Relaxed surfaces of ScCu3 (Pm-3m)

Miller indices refer to the conventional cell with roughly a = 3.8 Å. A slab's termination, or an adsorbate's site, needn't be the most stable one. Unless it was free, the lattice is the bulk crystal's, which may come from another functional.

A (100) slab (6 Cu and 2 Sc atoms), relaxed in r2SCAN with the first 4 atoms held:
8
Lattice="3.8515 0 0 0 3.8515 0 0 0 20.6772" pbc="T T F"
Sc 0 0 6.031
Cu 1.926 1.926 6.578
Cu 1.926 0 8.126
Cu 0 1.926 8.126
Sc 0 0 10.031
Cu 1.926 1.926 10.014
Cu 1.926 0 11.868
Cu 0 1.926 11.868

A (100) slab with S added as an adsorbate (12 Cu, 1 S and 4 Sc atoms), relaxed in r2SCAN with the first 8 atoms held:
17
Lattice="3.8515 3.8515 0 -3.8515 3.8515 0 0 0 20.6772" pbc="T T F"
Cu 0 1.926 6.287
Cu -1.926 3.851 6.287
Cu 1.926 3.851 6.287
Cu 0 5.777 6.287
Sc 0 0 8.126
Cu -1.926 1.926 8.126
Cu 1.926 1.926 8.126
Sc 0 3.851 8.126
Cu 0.068 1.926 10.024
Cu 1.924 3.772 10.019
Cu -1.927 3.931 10.019
Cu -0.089 5.777 9.989
Cu 1.823 5.777 11.331
Cu -1.866 5.777 11.625
Sc -0.03 0.12 12.29
Sc -0.03 3.731 12.29
S -1.439 1.926 13.475

A (100) slab with S added as an adsorbate (12 Cu, 1 S and 4 Sc atoms), relaxed in r2SCAN with the first 8 atoms held:
17
Lattice="3.8515 3.8515 0 -3.8515 3.8515 0 0 0 20.6772" pbc="T T F"
Cu 0 1.926 6.287
Cu -1.926 3.851 6.287
Cu 1.926 3.851 6.287
Cu 0 5.777 6.287
Sc 0 0 8.126
Cu -1.926 1.926 8.126
Cu 1.926 1.926 8.126
Sc 0 3.851 8.126
Cu -0.114 1.93 9.994
Cu -1.921 3.738 9.994
Cu 1.923 3.963 10.011
Cu 0.111 5.775 10.011
Cu 1.894 1.894 11.215
Cu -1.896 1.956 11.663
Sc 3.788 3.788 12.289
Sc 0.046 3.898 12.319
S 2.118 2.118 13.397

A (100) slab with S added as an adsorbate (12 Cu, 1 S and 4 Sc atoms), relaxed in r2SCAN with the first 8 atoms held:
17
Lattice="3.8515 3.8515 0 -3.8515 3.8515 0 0 0 20.6772" pbc="T T F"
Cu 0 1.926 6.287
Cu -1.926 3.851 6.287
Cu 1.926 3.851 6.287
Cu 0 5.777 6.287
Sc 0 0 8.126
Cu -1.926 1.926 8.126
Cu 1.926 1.926 8.126
Sc 0 3.851 8.126
Cu -0.137 1.926 10.009
Cu -1.926 3.714 10.009
Cu 1.926 3.989 10.009
Cu 0.137 5.777 10.009
Cu 1.926 1.926 11.16
Cu -1.926 1.926 11.694
Sc 0 0 12.32
Sc 0 3.851 12.32
S 1.926 1.926 13.355

A (100) slab (24 Cu and 8 Sc atoms), relaxed in r2SCAN with the first 12 atoms held:
32
Lattice="3.8515 0 0 0 7.7029 0 0 0 30.3059" pbc="T T F"
Cu 1.926 0 13.227
Cu 0 1.926 13.227
Cu 1.926 3.851 13.227
Cu 0 5.777 13.227
Sc 0 0 15.153
Cu 1.926 1.926 15.153
Sc 0 3.851 15.153
Cu 1.926 5.777 15.153
Cu 1.926 0 17.079
Cu 0 1.926 17.079
Cu 1.926 3.851 17.079
Cu 0 5.777 17.079
Sc 0 7.144 7.923
Cu 0 4.532 8.485
Cu 1.926 3.292 9.141
Cu 1.926 0.656 9.261
Cu 0 1.973 9.266
Cu 1.926 5.843 9.361
Sc 0 4.011 11.033
Sc 0 7.538 11.018
Cu 1.926 1.936 11.536
Cu 1.926 5.773 11.814
Cu 1.926 1.922 18.492
Cu 1.926 5.787 18.77
Sc 0 0.159 19.273
Sc 0 3.686 19.288
Cu 1.926 1.991 20.945
Cu 1.926 4.508 21.045
Cu 0 5.824 21.04
Cu 1.926 7.143 21.165
Cu 0 0.68 21.821
Sc 0 3.292 22.383

A (100) slab (12 Cu and 4 Sc atoms), relaxed in r2SCAN with the first 8 atoms held:
16
Lattice="3.8515 0 0 0 3.8515 0 0 0 28.3801" pbc="T T F"
Sc 0 0 11.301
Cu 1.926 1.926 11.301
Cu 1.926 0 13.227
Cu 0 1.926 13.227
Sc 0 0 15.153
Cu 1.926 1.926 15.153
Cu 1.926 0 17.079
Cu 0 1.926 17.079
Sc 0 0 7.334
Cu 1.926 1.926 7.887
Cu 1.926 0 9.418
Cu 0 1.926 9.418
Sc 0 0 19.006
Cu 1.926 1.926 19.003
Cu 1.926 0 20.834
Cu 0 1.926 20.834
